Relaxed crystal structures

Bi4GeTe7 (P-3m1), relaxed in r2SCAN:
{"group": "P-3m1", "cell": {"a": 4.385, "c": 25.077}, "sites": [["Te", "1a", 0, 0, 0], ["Bi", "2d", "1/3", "2/3", 0.0824], ["Te", "2d", "2/3", "1/3", 0.151], ["Te", "2c", 0, 0, 0.2821], ["Bi", "2d", "1/3", "2/3", 0.3507], ["Te", "2d", "2/3", "1/3", 0.4342], ["Ge", "1b", 0, 0, 0.5]]}

KZr2Ni2Bi3 (P3m1), relaxed in r2SCAN:
{"group": "P3m1", "cell": {"a": 4.362, "c": 12.356}, "sites": [["Bi", "1a", 0, 0, 0], ["Zr", "1b", "1/3", "2/3", 0.1596], ["Zr", "1c", "2/3", "1/3", 0.848], ["Bi", "1c", "2/3", "1/3", 0.2877], ["Bi", "1b", "1/3", "2/3", 0.6947], ["K", "1a", 0, 0, 0.4888], ["Ni", "1c", "2/3", "1/3", 0.0686], ["Ni", "1a", 0, 0, 0.7871]]}

KZr2Ni2Bi3 (P-3m1), relaxed in r2SCAN:
{"group": "P-3m1", "cell": {"a": 4.467, "c": 11.804}, "sites": [["Bi", "1a", 0, 0, 0], ["Zr", "2d", "1/3", "2/3", 0.1669], ["Bi", "2d", "2/3", "1/3", 0.2945], ["K", "1b", 0, 0, 0.5], ["Ni", "2d", "2/3", "1/3", 0.0666]]}

KZr2Ni2Bi3 (P-3m1), relaxed in r2SCAN:
{"group": "P-3m1", "cell": {"a": 4.308, "c": 12.647}, "sites": [["Bi", "1a", 0, 0, 0], ["Zr", "2d", "1/3", "2/3", 0.1409], ["Bi", "2d", "2/3", "1/3", 0.2939], ["K", "1b", 0, 0, 0.5], ["Ni", "2c", 0, 0, 0.2137]]}

KZr2Ni2Bi2Sb (P3m1), relaxed in r2SCAN:
{"group": "P3m1", "cell": {"a": 4.346, "c": 12.273}, "sites": [["Bi", "1a", 0, 0, 0], ["Zr", "1b", "1/3", "2/3", 0.1633], ["Zr", "1c", "2/3", "1/3", 0.8467], ["Sb", "1c", "2/3", "1/3", 0.283], ["Bi", "1b", "1/3", "2/3", 0.6916], ["K", "1a", 0, 0, 0.4824], ["Ni", "1c", "2/3", "1/3", 0.0704], ["Ni", "1a", 0, 0, 0.7855]]}

BaZr2CoNiBiSb2 (P3m1), relaxed in r2SCAN:
{"group": "P3m1", "cell": {"a": 4.37, "c": 11.78}, "sites": [["Sb", "1a", 0, 0, 0], ["Zr", "1b", "1/3", "2/3", 0.1496], ["Zr", "1c", "2/3", "1/3", 0.8496], ["Sb", "1c", "2/3", "1/3", 0.2837], ["Bi", "1b", "1/3", "2/3", 0.6897], ["Ba", "1a", 0, 0, 0.4763], ["Co", "1c", "2/3", "1/3", 0.0626], ["Ni", "1a", 0, 0, 0.7826]]}

KTa2Co2BiSb2 (P3m1), relaxed in r2SCAN:
{"group": "P3m1", "cell": {"a": 4.153, "c": 12.26}, "sites": [["Bi", "1a", 0, 0, 0], ["Ta", "1b", "1/3", "2/3", 0.1572], ["Ta", "1c", "2/3", "1/3", 0.8469], ["Sb", "1c", "2/3", "1/3", 0.2818], ["Sb", "1b", "1/3", "2/3", 0.7002], ["K", "1a", 0, 0, 0.4907], ["Co", "1c", "2/3", "1/3", 0.0746], ["Co", "1a", 0, 0, 0.7927]]}

KHf2Ni2BiSb2 (P3m1), relaxed in r2SCAN:
{"group": "P3m1", "cell": {"a": 4.301, "c": 12.166}, "sites": [["Bi", "1a", 0, 0, 0], ["Hf", "1b", "1/3", "2/3", 0.1652], ["Hf", "1c", "2/3", "1/3", 0.8452], ["Sb", "1c", "2/3", "1/3", 0.2859], ["Sb", "1b", "1/3", "2/3", 0.6995], ["K", "1a", 0, 0, 0.4903], ["Ni", "1c", "2/3", "1/3", 0.0709], ["Ni", "1a", 0, 0, 0.783]]}

KHf2Pt2BiSb2 (P3m1), relaxed in r2SCAN:
{"group": "P3m1", "cell": {"a": 4.459, "c": 12.425}, "sites": [["Bi", "1a", 0, 0, 0], ["Hf", "1b", "1/3", "2/3", 0.1747], ["Hf", "1c", "2/3", "1/3", 0.8423], ["Sb", "1c", "2/3", "1/3", 0.2933], ["Sb", "1b", "1/3", "2/3", 0.6878], ["K", "1a", 0, 0, 0.4889], ["Pt", "1c", "2/3", "1/3", 0.0733], ["Pt", "1a", 0, 0, 0.7783]]}

KHf2Ni2Bi2Sb (P3m1), relaxed in r2SCAN:
{"group": "P3m1", "cell": {"a": 4.321, "c": 12.27}, "sites": [["Bi", "1a", 0, 0, 0], ["Hf", "1b", "1/3", "2/3", 0.163], ["Hf", "1c", "2/3", "1/3", 0.8468], ["Sb", "1c", "2/3", "1/3", 0.2826], ["Bi", "1b", "1/3", "2/3", 0.6928], ["K", "1a", 0, 0, 0.4821], ["Ni", "1c", "2/3", "1/3", 0.0702], ["Ni", "1a", 0, 0, 0.7871]]}

KZr2Ni2BiSb2 (P3m1), relaxed in r2SCAN:
{"group": "P3m1", "cell": {"a": 4.326, "c": 12.176}, "sites": [["Bi", "1a", 0, 0, 0], ["Zr", "1b", "1/3", "2/3", 0.1655], ["Zr", "1c", "2/3", "1/3", 0.8451], ["Sb", "1c", "2/3", "1/3", 0.2862], ["Sb", "1b", "1/3", "2/3", 0.698], ["K", "1a", 0, 0, 0.4901], ["Ni", "1c", "2/3", "1/3", 0.0711], ["Ni", "1a", 0, 0, 0.7814]]}
